Relaxed structures from a DFT study of P on Se's site in free-standing monolayer GaSe

They can include metastable forms and reference structures, such as a clean host or a free molecule. Learned potentials proposed many of the starting structures, and made any amorphous part.

A slab (Ga72PSe71, net moment 1 μB), relaxed in rev-vdW-DF2:
144
Lattice="22.7553 0 0 -11.3777 19.7067 0 0 0 21" pbc="T T F"
Se 3.798 2.188 8.111
Se 7.587 2.189 8.091
Se 11.378 2.189 8.089
Se 15.169 2.189 8.089
Se 18.959 2.188 8.114
Se -1.897 5.479 8.113
Se 1.898 5.479 8.113
Se 5.69 5.474 8.089
Se 9.482 5.474 8.088
Se 13.274 5.474 8.088
Se 17.066 5.475 8.088
Se -3.793 8.761 8.09
Se 0 8.759 8.094
Se 3.793 8.761 8.09
Se 7.585 8.759 8.089
Se 11.378 8.759 8.086
Se 15.17 8.759 8.088
Se -5.688 12.043 8.089
Se -1.896 12.043 8.091
Se 1.896 12.043 8.091
Se 5.688 12.043 8.089
Se 9.481 12.043 8.088
Se 13.274 12.043 8.089
Se -7.583 15.326 8.09
Se -3.793 15.328 8.092
Se 0 15.328 8.09
Se 3.793 15.328 8.091
Se 7.584 15.326 8.09
Se 11.378 15.327 8.089
Se -9.477 18.608 8.113
Se -5.688 18.612 8.095
Se -1.897 18.612 8.091
Se 1.897 18.612 8.091
Se 5.689 18.612 8.093
Se 9.478 18.608 8.112
Se 0.001 2.19 8.177
Ga 7.587 0 9.272
Ga 11.378 0 9.269
Ga 15.169 0.001 9.271
Ga 1.92 3.297 9.308
Ga 5.699 3.289 9.276
Ga 9.483 3.285 9.269
Ga 13.273 3.285 9.268
Ga 17.055 3.29 9.275
Ga 20.839 3.297 9.31
Ga 0 6.578 9.286
Ga 3.802 6.576 9.276
Ga 7.586 6.569 9.268
Ga 11.378 6.57 9.267
Ga 15.169 6.569 9.268
Ga 18.953 6.576 9.276
Ga -5.69 9.854 9.268
Ga -1.897 9.854 9.272
Ga 1.898 9.854 9.272
Ga 5.69 9.854 9.268
Ga 9.482 9.853 9.267
Ga 13.273 9.853 9.267
Ga -7.585 13.137 9.268
Ga -3.793 13.138 9.269
Ga 0 13.138 9.27
Ga 3.793 13.138 9.269
Ga 7.585 13.136 9.268
Ga 11.378 13.137 9.268
Ga -5.689 16.421 9.272
Ga -1.896 16.422 9.27
Ga 1.896 16.422 9.27
Ga 5.689 16.421 9.271
Ga 9.48 16.41 9.276
Ga 13.276 16.41 9.276
Ga -7.577 19.703 9.286
Ga 7.577 19.702 9.286
Ga 11.378 19.681 9.309
Ga 3.797 -0.001 11.744
Ga 7.587 0.001 11.731
Ga 11.378 0 11.727
Ga 15.169 0.001 11.73
Ga 5.696 3.287 11.732
Ga 9.483 3.285 11.727
Ga 13.272 3.284 11.726
Ga 17.058 3.289 11.731
Ga 0 6.574 11.744
Ga 3.799 6.575 11.731
Ga 7.586 6.569 11.727
Ga 11.377 6.57 11.724
Ga 15.169 6.569 11.726
Ga 18.955 6.575 11.731
Ga -5.69 9.855 11.726
Ga -1.897 9.855 11.73
Ga 1.898 9.855 11.73
Ga 5.689 9.855 11.726
Ga 9.482 9.853 11.725
Ga 13.273 9.853 11.725
Ga -7.584 13.136 11.727
Ga -3.793 13.138 11.727
Ga 0 13.139 11.728
Ga 3.793 13.138 11.727
Ga 7.584 13.136 11.726
Ga 11.378 13.136 11.726
Ga -5.689 16.42 11.731
Ga -1.896 16.422 11.728
Ga 1.896 16.422 11.727
Ga 5.688 16.421 11.73
Ga 9.48 16.413 11.731
Ga 13.275 16.413 11.731
Ga 7.581 19.703 11.743
Ga 0.001 0.037 11.799
Ga -1.865 3.266 11.8
Ga 1.865 3.266 11.797
P 0 2.19 12.709
Se 3.812 2.191 12.913
Se 7.592 2.19 12.909
Se 11.378 2.19 12.905
Se 15.163 2.19 12.908
Se 18.942 2.19 12.91
Se -1.908 5.492 12.911
Se 1.907 5.491 12.911
Se 5.694 5.477 12.911
Se 9.483 5.475 12.904
Se 13.272 5.475 12.904
Se 17.061 5.477 12.912
Se -3.796 8.764 12.909
Se 0 8.767 12.913
Se 3.796 8.765 12.909
Se 7.586 8.76 12.904
Se 11.378 8.759 12.904
Se 15.169 8.759 12.904
Se -5.689 12.043 12.906
Se -1.896 12.045 12.907
Se 1.896 12.045 12.906
Se 5.689 12.043 12.905
Se 9.481 12.041 12.904
Se 13.274 12.041 12.904
Se -7.582 15.321 12.91
Se -3.791 15.326 12.907
Se 0 15.328 12.907
Se 3.791 15.326 12.906
Se 7.581 15.321 12.909
Se 11.377 15.321 12.911
Se -9.471 18.594 12.911
Se -5.682 18.608 12.914
Se -1.894 18.611 12.907
Se 1.895 18.611 12.906
Se 5.682 18.608 12.913
Se 9.472 18.594 12.911

A slab (Ga72PSe71, charge -1), relaxed in rev-vdW-DF2:
144
Lattice="22.7553 0 0 -11.3777 19.7067 0 0 0 21" pbc="T T F"
Se 3.777 2.191 8.047
Se 7.58 2.189 8.034
Se 11.378 2.189 8.03
Se 15.175 2.189 8.033
Se 18.979 2.191 8.049
Se -1.889 5.459 8.049
Se 5.681 5.47 8.034
Se 9.479 5.473 8.031
Se 13.277 5.473 8.03
Se 17.074 5.47 8.034
Se -3.789 8.755 8.033
Se 0 8.752 8.037
Se 3.79 8.755 8.033
Se 7.583 8.757 8.031
Se 11.378 8.759 8.029
Se 15.173 8.757 8.031
Se -5.689 12.043 8.03
Se -1.896 12.042 8.031
Se 1.896 12.042 8.031
Se 5.689 12.043 8.029
Se 9.482 12.046 8.031
Se 13.274 12.046 8.031
Se -7.587 15.332 8.033
Se -3.794 15.329 8.031
Se 0 15.328 8.03
Se 3.794 15.329 8.031
Se 7.587 15.332 8.033
Se 11.378 15.336 8.034
Se -5.694 18.615 8.038
Se -1.898 18.612 8.031
Se 1.898 18.612 8.03
Se 5.694 18.615 8.037
Se 9.491 18.625 8.048
Se 0 2.19 8.063
Se 1.89 5.46 8.051
Se -9.491 18.625 8.051
Ga 3.781 0.008 9.23
Ga 7.578 0 9.211
Ga 11.378 -0.001 9.207
Ga 15.177 0 9.211
Ga 18.975 0.007 9.23
Ga 5.669 3.275 9.216
Ga 9.476 3.28 9.207
Ga 13.28 3.28 9.207
Ga 17.086 3.275 9.215
Ga -3.775 6.557 9.216
Ga -0.001 6.556 9.231
Ga 3.776 6.558 9.217
Ga 7.574 6.562 9.208
Ga 11.378 6.566 9.206
Ga 15.181 6.563 9.208
Ga -1.892 9.847 9.211
Ga 1.893 9.847 9.211
Ga -5.682 9.851 9.207
Ga 5.682 9.851 9.207
Ga 9.479 9.855 9.206
Ga 13.277 9.855 9.206
Ga -7.584 13.145 9.207
Ga -3.792 13.138 9.207
Ga 0 13.136 9.208
Ga 3.792 13.138 9.207
Ga 7.584 13.145 9.207
Ga 11.378 13.151 9.208
Ga -9.483 16.443 9.216
Ga -5.692 16.428 9.211
Ga -1.898 16.423 9.208
Ga 1.898 16.423 9.207
Ga 5.692 16.428 9.211
Ga 9.483 16.444 9.216
Ga -0.001 0.016 9.303
Ga -1.882 3.277 9.302
Ga 1.884 3.276 9.302
Ga 3.779 0.01 11.691
Ga 7.58 0 11.669
Ga 11.378 -0.001 11.665
Ga 15.176 0 11.669
Ga 18.978 0.007 11.691
Ga 5.659 3.272 11.673
Ga 9.475 3.28 11.665
Ga 13.28 3.28 11.664
Ga 17.096 3.272 11.672
Ga -3.767 6.55 11.672
Ga 3.768 6.55 11.673
Ga 0 6.553 11.692
Ga 7.573 6.562 11.665
Ga 11.378 6.566 11.663
Ga 15.183 6.562 11.665
Ga -1.893 9.848 11.669
Ga 1.894 9.848 11.669
Ga -5.681 9.851 11.665
Ga 5.681 9.851 11.665
Ga 9.479 9.855 11.663
Ga 13.277 9.855 11.663
Ga -7.584 13.146 11.665
Ga -3.792 13.138 11.665
Ga 0 13.137 11.665
Ga 3.792 13.138 11.665
Ga 7.584 13.145 11.665
Ga 11.378 13.152 11.665
Ga -5.692 16.427 11.669
Ga -1.897 16.423 11.665
Ga 1.897 16.423 11.665
Ga 5.692 16.427 11.669
Ga -9.485 16.453 11.673
Ga 9.485 16.453 11.673
Ga -0.001 0.173 11.769
Ga -1.747 3.198 11.769
Ga 1.746 3.196 11.768
Se 7.584 2.19 12.842
Se 11.378 2.189 12.84
Se 15.171 2.19 12.842
Se 5.685 5.472 12.844
Se 9.48 5.473 12.839
Se 13.275 5.473 12.839
Se 17.071 5.471 12.844
Se -3.793 8.758 12.842
Se 3.793 8.758 12.843
Se 7.584 8.758 12.839
Se 11.378 8.759 12.838
Se 15.172 8.758 12.839
Se -5.689 12.043 12.841
Se -1.897 12.045 12.842
Se 1.897 12.045 12.842
Se 5.689 12.043 12.841
Se 9.482 12.045 12.839
Se 13.274 12.045 12.839
Se -7.586 15.328 12.843
Se -3.791 15.326 12.843
Se 0 15.328 12.842
Se 3.791 15.326 12.842
Se 7.586 15.328 12.842
Se 11.377 15.333 12.845
Se -5.682 18.608 12.85
Se -1.894 18.611 12.843
Se 1.895 18.611 12.843
Se 5.682 18.608 12.849
Se 3.792 2.19 12.862
Se 18.963 2.189 12.86
Se -1.896 5.474 12.861
Se 1.896 5.473 12.859
Se 0 8.767 12.851
Se -9.481 18.613 12.859
Se 9.481 18.612 12.861
P -0.001 2.19 12.971
